Relaxed point defects in SrSiO3 (Pm-3m)

Each is one defect in a periodic cell, named by the atoms that it adds and removes. Nearby atoms may have rearranged, and its site needn't be the most stable one. Unless it was free, the lattice is the bulk crystal's, which may come from another functional.

Si in place of one Sr atom (O48Si17Sr15, charge +1, atomic moments summing to 0.6 μB), loosely relaxed in r2SCAN:
80
Lattice="7.3156 7.3156 0 7.3156 0 -7.3156 0 7.3156 -7.3156" pbc="T T T"
O 5.793 7.33 -12.929
O 8.838 7.344 -12.924
Si 12.87 12.741 -12.869
O 9.179 10.96 -12.826
Si 9.233 9.227 -12.724
O 5.512 5.5 -10.995
O 9.123 5.501 -10.996
O 9.177 9.124 -10.99
Sr 7.322 10.994 -10.956
Sr 11.002 10.998 -10.951
Sr 10.975 14.6 -10.968
Sr 7.318 7.282 -10.901
O 7.319 9.125 -9.163
Si 12.87 9.081 -9.208
O 5.48 10.937 -9.167
O 9.156 10.938 -9.165
O 10.986 12.79 -9.159
O 5.512 3.639 -9.135
O 9.122 3.639 -9.133
Si 5.475 5.487 -9.147
O 7.317 5.505 -9.129
Si 9.16 5.488 -9.147
O 5.464 7.325 -9.143
O 9.171 7.325 -9.142
Si 5.476 9.141 -9.113
Si 9.162 9.141 -9.114
O 11.036 9.136 -9.096
Si 9.087 12.84 -9.11
Sr 7.317 3.732 -7.351
Sr 7.318 10.965 -7.36
O 5.79 1.707 -7.302
O 8.842 1.711 -7.288
O 5.463 5.492 -7.309
O 9.171 5.492 -7.309
Sr 3.595 7.297 -7.34
Sr 7.317 7.309 -7.326
Sr 11.042 7.298 -7.339
O 5.481 9.13 -7.316
O 9.156 9.13 -7.315
Sr 10.977 10.979 -7.35
O 5.476 12.743 -7.341
O 9.159 12.746 -7.339
Si 7.309 0.611 -6.704
Si 1.768 5.422 -5.551
O 3.604 9.081 -5.551
O 11.038 9.082 -5.55
O 7.299 1.843 -5.476
O 5.454 3.652 -5.508
O 3.595 5.543 -5.498
Si 5.476 5.521 -5.493
O 7.319 5.471 -5.509
Si 9.161 5.521 -5.493
O 11.036 5.54 -5.499
O 5.481 7.318 -5.503
O 9.155 7.319 -5.504
Si 5.514 9.128 -5.506
O 7.317 9.138 -5.497
Si 9.12 9.127 -5.507
O 5.451 10.93 -5.502
O 9.186 10.928 -5.503
O 7.32 12.661 -5.497
Si 5.408 1.921 -5.399
O 5.455 1.809 -3.668
Sr 0.003 3.658 -3.661
O 5.479 5.468 -3.696
O 9.157 5.469 -3.696
Sr 3.658 7.285 -3.652
Sr 7.319 7.274 -3.668
O 5.453 9.131 -3.703
O 9.184 9.132 -3.706
Sr 3.63 3.684 -3.634
O 7.32 9.137 -1.971
Si 1.768 1.767 -1.896
O 7.318 5.441 -1.877
O 5.477 7.293 -1.89
O 9.159 7.296 -1.888
O 3.595 1.821 -1.778
O 3.648 5.474 -1.844
Si 5.549 5.523 -1.796
Sr 3.66 3.664 -0.034
